Relaxed structures from a DFT study of these cases:
- a 2-atom Ti cluster on monolayer WS2
- a single Ti adatom on monolayer WS2
- a 3-atom Ti cluster on monolayer WS2
- a 4-atom Ti cluster on monolayer WS2
- a 5-atom Ti cluster on monolayer WS2
- a 6-atom Ti cluster on monolayer WS2

They can include metastable forms and reference structures, such as a clean host or a free molecule. Learned potentials proposed many of the starting structures, and made any amorphous part.

A slab (S32Ti6W16, net moment 6 μB), relaxed in r2SCAN+rVV10:
54
Lattice="12.6804 0 0 6.3402 10.9816 0 0 0 21.6" pbc="T T F"
S 6.342 3.659 1.939
S 4.755 6.408 1.939
S 7.925 6.406 1.941
S 12.678 9.15 1.905
S 4.735 0.907 1.989
S 7.947 0.906 1.988
S 3.147 3.647 1.979
S 9.537 3.643 1.985
S 11.11 6.388 1.987
S 14.248 6.392 1.99
S 6.338 9.182 1.984
S 9.502 9.172 1.987
S 15.853 9.174 1.988
S 1.587 0.916 2.055
S 11.1 0.918 2.051
S 12.681 3.662 2.056
W 4.769 2.781 3.522
W 7.908 2.774 3.525
W 3.208 5.485 3.523
W 6.339 5.49 3.508
W 9.475 5.487 3.526
W 4.771 8.207 3.525
W 7.904 8.207 3.526
W 11.128 8.255 3.462
W 14.226 8.258 3.464
W 12.679 10.937 3.464
W 1.617 2.764 3.595
W 11.07 2.759 3.601
W 12.679 5.521 3.574
W 6.34 10.953 3.599
W 9.536 10.965 3.573
W 15.832 10.971 3.572
S 3.213 3.685 5.119
S 6.34 3.689 5.089
S 9.469 3.681 5.123
S 4.78 6.391 5.089
S 7.898 6.39 5.089
S 6.337 9.107 5.123
S 12.675 9.148 5.109
S 1.612 0.902 5.18
S 11.072 0.901 5.185
S 4.806 1.028 5.232
S 7.878 1.017 5.228
S 12.683 3.691 5.181
S 10.979 6.392 5.231
S 14.389 6.394 5.233
S 9.44 9.057 5.231
S 15.915 9.059 5.228
Ti 12.684 5.751 6.637
Ti 11.197 8.297 6.592
Ti 14.155 8.296 6.589
Ti 9.738 10.854 6.637
Ti 12.676 10.856 6.589
Ti 15.626 10.852 6.646

A slab (S32Ti6W16, net moment 2 μB), relaxed in r2SCAN+rVV10:
54
Lattice="12.6804 0 0 6.3402 10.9816 0 0 0 21.6" pbc="T T F"
S 11.095 0.929 1.927
S 1.625 0.92 1.982
S 4.754 0.887 2.024
S 7.883 0.923 1.982
S 3.181 3.664 1.996
S 6.329 3.666 1.996
S 9.503 3.661 1.952
S 12.687 3.66 1.953
S 4.755 6.386 1.966
S 7.944 6.422 1.994
S 11.094 6.435 1.99
S 14.244 6.42 1.989
S 6.371 9.147 1.978
S 15.825 9.145 1.981
S 9.511 9.132 2.067
S 12.68 9.134 2.071
W 9.513 0.045 3.497
W 12.677 0.042 3.499
W 11.095 2.749 3.513
W 7.944 2.764 3.537
W 14.249 2.761 3.537
W 6.362 5.519 3.519
W 9.533 5.471 3.534
W 12.657 5.472 3.534
W 15.824 5.52 3.518
W 4.759 8.223 3.482
W 3.161 0.005 3.597
W 6.347 0.013 3.597
W 4.756 2.725 3.565
W 7.891 8.201 3.583
W 11.093 8.188 3.613
W 14.301 8.195 3.581
S 1.554 0.939 5.109
S 7.958 0.942 5.111
S 11.094 0.935 5.073
S 9.531 3.648 5.099
S 12.662 3.648 5.097
S 3.175 3.667 5.128
S 6.337 3.668 5.129
S 4.75 6.4 5.146
S 11.095 6.354 5.143
S 4.754 0.918 5.158
S 9.469 9.13 5.188
S 12.726 9.131 5.184
S 6.31 9.262 5.16
S 15.883 9.261 5.154
S 8.022 6.311 5.284
S 14.169 6.314 5.281
Ti 4.756 8.215 6.57
Ti 6.284 5.661 6.678
Ti 15.908 5.664 6.684
Ti 7.532 8.045 6.744
Ti 14.654 8.051 6.74
Ti 4.759 6.766 8.572

A slab (S32Ti6W16, net moment 4 μB), relaxed in r2SCAN+rVV10:
54
Lattice="12.6804 0 0 6.3402 10.9816 0 0 0 21.6" pbc="T T F"
S 1.575 0.916 1.98
S 4.763 0.919 1.962
S 7.926 0.912 1.995
S 11.105 0.909 2.003
S 6.34 3.648 1.961
S 12.675 3.647 1.984
S 3.164 3.663 1.973
S 9.507 3.669 1.996
S 4.745 6.415 1.977
S 7.914 6.419 2.005
S 11.104 6.402 2.008
S 14.272 6.417 1.981
S 6.37 9.134 2.04
S 15.857 9.148 2.002
S 9.498 9.152 2.011
S 12.674 9.151 1.994
W 3.18 0.041 3.532
W 6.317 0.01 3.546
W 1.593 2.74 3.549
W 4.754 2.744 3.534
W 7.903 2.756 3.543
W 3.174 5.487 3.547
W 6.306 5.463 3.526
W 9.492 5.511 3.541
W 12.716 5.471 3.531
W 11.078 8.242 3.545
W 0.024 0.011 3.567
W 11.092 2.751 3.55
W 4.755 8.211 3.563
W 7.973 8.206 3.582
W 14.257 8.234 3.55
W 15.852 10.98 3.559
S 1.605 0.928 5.124
S 4.754 0.935 5.114
S 7.915 0.921 5.104
S 11.098 0.917 5.12
S 12.684 3.628 5.133
S 3.176 3.658 5.106
S 6.322 3.651 5.108
S 9.504 3.663 5.145
S 4.754 6.384 5.117
S 14.293 6.419 5.135
S 15.85 9.15 5.116
S 11.102 6.402 5.181
S 6.358 9.143 5.155
S 12.679 9.159 5.152
S 7.83 6.309 5.27
S 9.556 9.286 5.282
Ti 12.634 5.521 6.713
Ti 9.576 5.654 6.735
Ti 8.093 8.137 6.665
Ti 10.996 8.101 6.735
Ti 11.321 6.271 8.712
Ti 9.287 7.451 8.781

A slab (S32Ti6W16, net moment 6 μB), relaxed in r2SCAN+rVV10:
54
Lattice="12.6804 0 0 6.3402 10.9816 0 0 0 21.6" pbc="T T F"
S 1.585 0.913 1.936
S 3.172 3.662 1.937
S 12.678 3.662 1.936
S 7.925 6.406 1.897
S 4.782 0.899 1.982
S 11.068 0.899 1.982
S 6.356 3.646 1.987
S 9.494 3.645 1.987
S 4.75 6.427 1.987
S 11.1 6.427 1.988
S 14.265 6.437 1.982
S 6.319 9.145 1.987
S 9.531 9.144 1.987
S 7.925 0.914 2.055
S 12.682 9.152 2.054
S 15.849 9.152 2.055
W 3.154 0.032 3.525
W 12.697 0.032 3.525
W 1.585 2.745 3.505
W 4.719 2.743 3.525
W 11.131 2.743 3.525
W 6.381 5.514 3.46
W 9.469 5.513 3.46
W 12.7 5.46 3.525
W 15.831 5.461 3.525
W 7.924 8.189 3.46
W 6.31 0.017 3.598
W 9.54 0.017 3.598
W 7.925 2.775 3.573
W 4.78 8.222 3.573
W 11.072 8.223 3.573
W 14.265 8.202 3.599
S 1.585 0.947 5.09
S 4.714 0.938 5.125
S 11.136 0.939 5.125
S 3.142 3.644 5.09
S 12.708 3.644 5.09
S 7.925 6.406 5.108
S 14.265 6.359 5.125
S 7.925 0.946 5.182
S 6.219 3.649 5.235
S 9.632 3.648 5.235
S 4.685 6.307 5.235
S 11.165 6.308 5.234
S 12.654 9.136 5.184
S 15.877 9.136 5.183
S 6.391 9.262 5.235
S 9.46 9.261 5.234
Ti 7.925 2.997 6.632
Ti 6.444 5.55 6.591
Ti 9.406 5.548 6.591
Ti 4.973 8.111 6.632
Ti 7.923 8.117 6.591
Ti 10.879 8.111 6.632

A slab (S32Ti6W16), relaxed in r2SCAN+rVV10:
54
Lattice="12.6804 0 0 6.3402 10.9816 0 0 0 21.6" pbc="T T F"
S 1.602 0.914 1.942
S 6.35 9.138 1.942
S 4.759 0.939 1.988
S 7.92 0.895 1.971
S 11.097 0.914 1.973
S 6.363 3.648 2.001
S 3.151 3.667 1.991
S 9.525 3.676 1.971
S 12.644 3.66 2.005
S 4.74 6.419 1.991
S 7.907 6.391 1.988
S 11.121 6.405 1.988
S 14.285 6.394 2.039
S 9.522 9.145 1.972
S 12.694 9.13 1.988
S 15.832 9.182 2.004
W 3.157 0.005 3.529
W 9.512 0.067 3.537
W 8.001 2.702 3.501
W 11.038 2.71 3.537
W 14.231 2.703 3.528
W 4.738 2.784 3.532
W 6.299 5.486 3.532
W 9.522 5.505 3.536
W 7.914 8.245 3.529
W 17.455 8.287 3.528
W 6.374 10.962 3.507
W 12.674 10.964 3.536
W 3.224 5.46 3.557
W 12.666 5.479 3.571
W 11.097 8.235 3.554
W 14.268 8.255 3.571
S 1.586 0.893 5.099
S 4.739 0.934 5.12
S 12.634 3.623 5.139
S 7.901 6.411 5.12
S 11.094 6.417 5.126
S 12.67 9.148 5.126
S 6.36 9.162 5.099
S 9.501 9.157 5.094
S 15.86 9.209 5.139
S 11.238 0.833 5.246
S 6.434 3.607 5.171
S 14.303 6.384 5.153
S 4.766 6.555 5.25
S 7.808 0.846 5.261
S 3.046 3.577 5.25
S 9.512 3.797 5.262
Ti 9.534 0.296 6.626
Ti 10.85 2.576 6.625
Ti 4.794 3.005 6.609
Ti 3.463 5.322 6.644
Ti 6.136 5.327 6.609
Ti 8.146 2.618 6.651

A slab (S32Ti6W16), relaxed in r2SCAN+rVV10:
54
Lattice="12.6804 0 0 6.3402 10.9816 0 0 0 21.6" pbc="T T F"
S 11.096 0.927 1.925
S 1.625 0.921 1.983
S 4.755 0.894 2.027
S 7.885 0.921 1.982
S 3.179 3.663 1.995
S 6.331 3.664 1.995
S 9.502 3.662 1.952
S 12.689 3.662 1.952
S 4.755 6.385 1.96
S 7.953 6.422 1.987
S 11.095 6.431 1.994
S 14.238 6.422 1.987
S 6.373 9.149 1.973
S 15.818 9.149 1.973
S 9.513 9.131 2.07
S 12.678 9.131 2.07
W 9.518 0.044 3.499
W 12.673 0.044 3.499
W 11.095 2.748 3.511
W 7.942 2.764 3.538
W 14.249 2.764 3.538
W 6.375 5.524 3.516
W 9.533 5.47 3.539
W 12.657 5.47 3.539
W 15.816 5.523 3.516
W 4.756 8.226 3.474
W 3.164 0.009 3.597
W 6.347 0.009 3.596
W 4.755 2.738 3.569
W 7.889 8.197 3.58
W 11.096 8.182 3.614
W 14.302 8.198 3.579
S 1.554 0.939 5.11
S 7.957 0.939 5.109
S 11.095 0.937 5.076
S 9.531 3.643 5.101
S 12.659 3.644 5.101
S 3.172 3.678 5.132
S 6.339 3.679 5.132
S 4.755 6.405 5.133
S 11.096 6.351 5.149
S 15.872 9.254 5.15
S 4.755 0.921 5.156
S 9.465 9.129 5.192
S 12.727 9.129 5.192
S 6.319 9.254 5.152
S 8.021 6.303 5.291
S 14.17 6.302 5.291
Ti 4.755 8.201 6.564
Ti 6.273 5.694 6.672
Ti 15.918 5.693 6.672
Ti 7.533 8.05 6.748
Ti 14.657 8.052 6.746
Ti 4.75 6.873 8.63

A slab (S32Ti6W16, net moment 2 μB), relaxed in r2SCAN+rVV10:
54
Lattice="12.6804 0 0 6.3402 10.9816 0 0 0 21.6" pbc="T T F"
S 1.599 0.808 1.726
S 4.899 0.893 1.753
S 12.708 3.637 1.823
S 3.294 3.662 1.763
S 9.532 9.032 1.767
S 8.031 0.858 1.895
S 6.439 3.628 1.867
S 7.977 6.331 1.908
S 11.116 6.346 1.901
S 14.302 6.347 1.925
S 4.779 6.364 1.935
S 6.37 9.132 1.942
S 12.774 9.093 1.868
S 15.909 9.103 1.941
S 11.2 0.913 1.991
S 9.622 3.605 1.96
W 1.693 2.658 3.214
W 9.594 10.939 3.22
W 4.808 2.686 3.354
W 12.694 5.402 3.449
W 8.005 8.208 3.418
W 11.132 8.253 3.396
W 12.736 10.93 3.416
W 0.181 0.022 3.495
W 7.977 2.671 3.464
W 11.283 2.793 3.518
W 3.184 5.381 3.456
W 6.377 5.418 3.464
W 9.577 5.432 3.47
W 4.783 8.188 3.503
W 14.301 8.18 3.486
W 15.899 10.927 3.5
S 4.732 0.871 4.921
S 9.516 9.248 4.941
S 7.944 0.85 5.026
S 3.175 3.476 5.002
S 6.357 3.575 4.992
S 4.77 6.313 5.025
S 7.957 6.376 5.019
S 6.439 9.12 5.019
S 12.704 9.124 5
S 11.149 0.926 5.083
S 9.565 3.532 5.109
S 14.245 6.269 5.089
S 11.126 6.531 5.09
S 15.886 9.093 5.065
Ti 2.258 1.026 5.454
Ti 13.435 3.545 5.476
Ti 0.197 0.073 6.461
Ti 9.661 5.399 6.522
Ti 12.398 5.45 6.645
Ti 11.258 2.954 6.654
S 13.565 2.077 7.452
S 10.895 4.677 8.375

A slab (S32Ti6W16), relaxed in PBEsol:
54
Lattice="12.5852 0 0 6.2926 10.8991 0 0 0 21.4378" pbc="T T F"
S 1.591 0.907 1.91
S 7.864 0.886 1.94
S 11.01 0.909 1.945
S 9.457 3.645 1.94
S 6.303 9.068 1.91
S 9.452 9.075 1.943
S 4.722 0.932 1.956
S 3.129 3.643 1.962
S 6.312 3.622 1.971
S 12.549 3.635 1.972
S 7.846 6.344 1.956
S 14.179 6.346 2.011
S 4.702 6.368 1.962
S 11.04 6.357 1.958
S 12.6 9.058 1.958
S 15.711 9.113 1.972
W 3.134 0.007 3.503
W 9.441 0.057 3.517
W 7.935 2.685 3.476
W 10.963 2.694 3.517
W 14.123 2.684 3.5
W 4.704 2.758 3.508
W 3.195 5.422 3.538
W 6.256 5.447 3.508
W 12.572 5.436 3.547
W 9.45 5.464 3.506
W 7.854 8.182 3.503
W 11.015 8.173 3.53
W 14.163 8.192 3.547
W 17.322 8.225 3.5
W 6.326 10.88 3.479
W 12.579 10.882 3.506
S 1.572 0.889 5.079
S 4.706 0.924 5.102
S 6.385 3.58 5.136
S 12.545 3.597 5.126
S 14.194 6.337 5.137
S 7.845 6.362 5.102
S 11.008 6.364 5.105
S 6.308 9.093 5.079
S 9.428 9.089 5.073
S 12.578 9.082 5.105
S 15.742 9.135 5.126
S 7.745 0.838 5.225
S 11.156 0.825 5.21
S 3.018 3.547 5.217
S 9.44 3.773 5.224
S 4.73 6.511 5.217
Ti 9.461 0.285 6.577
Ti 8.07 2.607 6.599
Ti 10.776 2.563 6.577
Ti 4.757 2.969 6.558
Ti 3.423 5.29 6.592
Ti 6.1 5.295 6.558

A slab (S32Ti6W16), relaxed in rev-vdW-DF2:
54
Lattice="12.6932 0 0 6.3466 10.9926 0 0 0 21.6218" pbc="T T F"
S 1.603 0.915 1.931
S 6.356 9.146 1.931
S 4.763 0.94 1.977
S 7.931 0.895 1.962
S 11.105 0.917 1.968
S 3.156 3.672 1.986
S 6.367 3.652 1.995
S 9.537 3.676 1.962
S 12.658 3.664 1.993
S 4.744 6.423 1.986
S 7.914 6.399 1.977
S 11.133 6.411 1.975
S 14.301 6.401 2.03
S 12.708 9.138 1.976
S 9.53 9.154 1.962
S 15.849 9.191 1.994
W 3.16 0.006 3.531
W 9.521 0.06 3.547
W 8.007 2.706 3.507
W 11.055 2.716 3.547
W 14.244 2.705 3.531
W 4.744 2.781 3.54
W 6.31 5.494 3.54
W 9.532 5.511 3.535
W 7.921 8.253 3.532
W 17.472 8.297 3.531
W 6.381 10.973 3.509
W 12.686 10.974 3.535
W 3.223 5.468 3.568
W 12.678 5.484 3.572
W 11.109 8.243 3.555
W 14.283 8.263 3.574
S 1.586 0.893 5.117
S 4.745 0.928 5.139
S 7.915 6.419 5.139
S 11.104 6.423 5.141
S 6.366 9.172 5.117
S 9.511 9.166 5.11
S 12.683 9.157 5.141
S 6.439 3.61 5.18
S 12.652 3.631 5.16
S 14.311 6.393 5.172
S 15.876 9.213 5.161
S 7.812 0.844 5.273
S 11.25 0.833 5.257
S 3.045 3.579 5.265
S 9.522 3.805 5.272
S 4.769 6.565 5.265
Ti 9.541 0.3 6.647
Ti 10.858 2.58 6.647
Ti 4.801 3.006 6.627
Ti 6.144 5.331 6.627
Ti 8.149 2.624 6.665
Ti 3.467 5.327 6.666

A slab (S32Ti6W16, net moment 2 μB), relaxed in PBEsol:
54
Lattice="12.5852 0 0 6.2926 10.8991 0 0 0 21.4378" pbc="T T F"
S 11.012 0.924 1.893
S 9.43 3.635 1.926
S 12.594 3.635 1.926
S 4.72 6.347 1.931
S 6.328 9.084 1.935
S 15.696 9.084 1.935
S 1.622 0.919 1.953
S 4.72 0.875 1.998
S 7.817 0.919 1.953
S 3.163 3.629 1.962
S 6.276 3.629 1.962
S 7.887 6.365 1.955
S 11.012 6.39 1.962
S 14.137 6.365 1.955
S 9.441 9.062 2.039
S 12.583 9.062 2.039
W 17.305 8.182 3.444
W 9.439 0.044 3.469
W 12.585 0.044 3.469
W 4.719 2.705 3.546
W 7.876 2.746 3.515
W 11.012 2.727 3.49
W 14.148 2.746 3.515
W 9.464 5.435 3.516
W 12.56 5.435 3.516
W 6.319 5.467 3.491
W 15.705 5.467 3.491
W 7.828 8.132 3.548
W 14.197 8.132 3.548
W 3.138 0.003 3.575
W 6.301 0.003 3.575
W 11.012 8.127 3.594
S 1.541 0.932 5.091
S 4.72 0.904 5.141
S 7.898 0.933 5.091
S 11.012 0.922 5.053
S 3.154 3.644 5.117
S 6.285 3.644 5.117
S 9.458 3.62 5.082
S 12.566 3.62 5.082
S 11.012 6.31 5.136
S 4.719 6.37 5.094
S 6.271 9.202 5.127
S 15.753 9.203 5.127
S 7.954 6.263 5.238
S 14.071 6.263 5.237
S 9.38 9.049 5.174
S 12.644 9.049 5.174
Ti 4.72 8.159 6.498
Ti 6.227 5.647 6.637
Ti 15.797 5.647 6.637
Ti 7.463 7.959 6.681
Ti 14.562 7.959 6.681
Ti 4.717 6.847 8.515

A slab (S32Ti6W16, net moment 2 μB), relaxed in rev-vdW-DF2:
54
Lattice="12.6932 0 0 6.3466 10.9926 0 0 0 21.6218" pbc="T T F"
S 11.107 0.932 1.92
S 1.63 0.927 1.974
S 4.761 0.884 2.014
S 7.89 0.927 1.975
S 3.188 3.66 1.981
S 6.332 3.66 1.982
S 9.515 3.664 1.95
S 12.697 3.664 1.95
S 4.76 6.404 1.954
S 7.954 6.42 1.978
S 11.107 6.442 1.982
S 14.259 6.42 1.978
S 6.379 9.163 1.961
S 15.835 9.163 1.961
S 9.521 9.14 2.056
S 12.692 9.14 2.056
W 9.521 0.043 3.503
W 12.692 0.044 3.503
W 11.107 2.75 3.527
W 7.945 2.769 3.545
W 14.269 2.769 3.544
W 6.375 5.512 3.521
W 9.545 5.482 3.546
W 12.668 5.483 3.546
W 15.838 5.512 3.521
W 17.453 8.251 3.479
W 3.165 0.004 3.599
W 6.355 0.004 3.6
W 4.76 2.728 3.571
W 7.896 8.202 3.578
W 11.107 8.198 3.62
W 14.317 8.202 3.578
S 1.559 0.942 5.129
S 7.962 0.942 5.13
S 11.106 0.929 5.098
S 9.537 3.653 5.122
S 12.677 3.653 5.122
S 4.76 6.42 5.138
S 4.76 0.912 5.177
S 3.181 3.671 5.154
S 6.339 3.671 5.154
S 11.107 6.366 5.172
S 9.468 9.133 5.207
S 12.745 9.132 5.207
S 6.328 9.274 5.173
S 15.886 9.274 5.174
S 8.016 6.323 5.279
S 14.197 6.323 5.279
Ti 4.76 8.22 6.564
Ti 6.276 5.699 6.705
Ti 15.937 5.698 6.705
Ti 7.499 8.008 6.774
Ti 14.715 8.007 6.775
Ti 4.758 6.903 8.594
